Relaxed structures from a DFT study of these cases:
- an inhibitor layer of pentanenitrile (bound by BuCN → C5H8N* + ½ H2) on bare TiN(100)
- a full inhibitor layer of pentanenitrile (bound by BuCN → C5H8N* + ½ H2) on bare TiN(100)

They can include metastable forms and reference structures, such as a clean host or a free molecule. Learned potentials proposed many of the starting structures, and made any amorphous part.

A slab (C20H32N84Ti80), relaxed in r2SCAN+rVV10 with the first 80 atoms held:
216
Lattice="13.3585 0 0 0 13.3585 0 0 0 27.5" pbc="T T F"
N 0 0 6
N 6.679 0 6
Ti 4.676 0.668 6
Ti 11.355 0.668 6
N 2.672 1.336 6
N 9.351 1.336 6
Ti 0.668 2.004 6
Ti 7.347 2.004 6
N 5.343 2.672 6
N 12.023 2.672 6
Ti 3.34 3.34 6
Ti 10.019 3.34 6
N 1.336 4.008 6
N 8.015 4.008 6
Ti 6.011 4.676 6
Ti 12.691 4.676 6
N 4.008 5.343 6
N 10.687 5.343 6
Ti 2.004 6.011 6
Ti 8.683 6.011 6
N 0 6.679 6
N 6.679 6.679 6
Ti 4.676 7.347 6
Ti 11.355 7.347 6
N 2.672 8.015 6
N 9.351 8.015 6
Ti 0.668 8.683 6
Ti 7.347 8.683 6
N 5.343 9.351 6
N 12.023 9.351 6
Ti 3.34 10.019 6
Ti 10.019 10.019 6
N 1.336 10.687 6
N 8.015 10.687 6
Ti 6.011 11.355 6
Ti 12.691 11.355 6
N 4.008 12.023 6
N 10.687 12.023 6
Ti 2.004 12.691 6
Ti 8.683 12.691 6
Ti 0 0 8.112
Ti 6.679 0 8.112
N 4.676 0.668 8.112
N 11.355 0.668 8.112
Ti 2.672 1.336 8.112
Ti 9.351 1.336 8.112
N 0.668 2.004 8.112
N 7.347 2.004 8.112
Ti 5.343 2.672 8.112
Ti 12.023 2.672 8.112
N 3.34 3.34 8.112
N 10.019 3.34 8.112
Ti 1.336 4.008 8.112
Ti 8.015 4.008 8.112
N 6.011 4.676 8.112
N 12.691 4.676 8.112
Ti 4.008 5.343 8.112
Ti 10.687 5.343 8.112
N 2.004 6.011 8.112
N 8.683 6.011 8.112
Ti 0 6.679 8.112
Ti 6.679 6.679 8.112
N 4.676 7.347 8.112
N 11.355 7.347 8.112
Ti 2.672 8.015 8.112
Ti 9.351 8.015 8.112
N 0.668 8.683 8.112
N 7.347 8.683 8.112
Ti 5.343 9.351 8.112
Ti 12.023 9.351 8.112
N 3.34 10.019 8.112
N 10.019 10.019 8.112
Ti 1.336 10.687 8.112
Ti 8.015 10.687 8.112
N 6.011 11.355 8.112
N 12.691 11.355 8.112
Ti 4.008 12.023 8.112
Ti 10.687 12.023 8.112
N 2.004 12.691 8.112
N 8.683 12.691 8.112
N 0.001 0 10.238
Ti 4.679 0.686 10.249
Ti 11.355 0.664 10.218
N 9.345 1.329 10.239
Ti 0.693 2.029 10.219
Ti 7.33 1.994 10.221
N 12.022 2.671 10.234
Ti 3.334 3.322 10.239
Ti 10.01 3.343 10.218
N 1.34 4.009 10.245
N 8.012 4.007 10.234
Ti 6.002 4.648 10.222
Ti 12.703 4.67 10.223
N 4.008 5.343 10.243
N 10.691 5.35 10.24
Ti 1.997 5.987 10.227
Ti 8.682 6.02 10.224
N 0.004 6.683 10.24
N 6.681 6.68 10.238
Ti 4.69 7.367 10.221
Ti 11.369 7.365 10.228
N 2.671 8.011 10.243
N 9.351 8.018 10.243
Ti 0.665 8.706 10.229
Ti 7.343 8.714 10.222
Ti 3.337 10.026 10.232
Ti 10.02 10.018 10.24
N 1.344 10.691 10.245
Ti 6.019 11.349 10.246
Ti 12.705 11.32 10.223
N 10.685 12.021 10.245
Ti 2.006 12.691 10.235
Ti 8.651 12.675 10.234
N 2.675 1.331 10.263
N 5.339 2.669 10.251
N 12.021 9.349 10.258
N 5.34 9.358 10.253
N 8.018 10.687 10.251
N 4.011 12.029 10.254
N 6.67 13.355 10.261
Ti 13.352 0.009 12.217
Ti 9.354 1.335 12.226
Ti 12.006 2.673 12.217
Ti 8.022 4.016 12.227
Ti 4.01 5.348 12.23
Ti 10.686 5.347 12.23
Ti 0.003 6.674 12.24
Ti 6.686 6.679 12.228
Ti 2.677 8.014 12.229
Ti 9.363 8.013 12.245
Ti 10.684 12.022 12.232
N 4.656 0.665 12.341
N 0.632 1.999 12.305
N 7.372 2.019 12.303
N 3.351 3.358 12.341
N 6.019 4.683 12.34
N 0.691 8.665 12.322
N 7.362 8.656 12.299
N 6.005 11.366 12.33
N 12.68 11.381 12.314
Ti 4.001 12.023 12.265
N 11.355 0.669 12.384
Ti 2.676 1.329 12.375
Ti 5.345 2.679 12.378
N 10.017 3.339 12.386
Ti 1.316 4.019 12.369
N 12.675 4.676 12.361
N 2.013 6.015 12.359
N 8.684 6.011 12.385
N 4.675 7.332 12.368
N 11.357 7.335 12.376
Ti 5.322 9.331 12.364
Ti 12.023 9.327 12.373
N 3.335 10.013 12.357
N 10.026 10.019 12.359
Ti 1.343 10.702 12.371
Ti 8.017 10.683 12.383
N 1.995 12.698 12.353
N 8.694 12.693 12.377
Ti 6.69 13.343 12.376
H 0.897 6.611 14.513
N 5.534 9.383 14.544
N 6.596 0.208 14.57
N 2.471 1.563 14.576
H 7.387 3.865 14.637
N 12.314 9.41 14.58
H 3.964 11.386 14.588
C 6.144 1.286 14.738
C 1.906 2.585 14.745
H 5.123 5.146 14.708
C 6.591 9.883 14.712
C 13.299 10.041 14.743
C 7.875 10.393 14.732
C 1.078 10.831 14.727
C 5.64 2.573 14.761
C 1.212 3.784 14.751
H 8.874 8.477 14.759
H 0.793 11.882 14.847
H 0.149 3.594 14.92
H 7.357 6.299 14.896
H 4.617 2.603 15.138
H 9.923 9.841 15.094
H 7.916 11.416 15.11
C 6.544 3.666 15.325
H 2.751 5.21 15.263
H 12.249 5.287 15.272
C 8.927 9.444 15.296
H 2.708 9.518 15.331
H 2.917 12.553 15.411
C 0.854 6.192 15.529
C 3.372 11.563 15.503
C 1.739 4.946 15.59
C 5.784 4.963 15.565
C 2.285 10.493 15.599
C 6.693 6.165 15.762
C 12.764 5.98 15.943
H 12.221 6.926 15.916
H 6.125 7.086 15.895
H 1.302 6.962 16.165
H 7.024 3.356 16.262
H 5.127 4.836 16.432
H 5.164 12.217 16.533
H 1.826 4.648 16.644
H 7.345 6.034 16.631
H 9.775 7.223 16.745
H 1.977 10.42 16.651
C 4.324 11.539 16.69
C 8.784 9.148 16.787
H 4.724 10.536 16.847
H 12.698 5.575 16.957
H 7.781 8.752 16.981
H 10.845 8.573 17.105
C 9.844 8.174 17.28
H 8.852 10.093 17.338
H 3.802 11.844 17.6
H 9.74 7.966 18.346
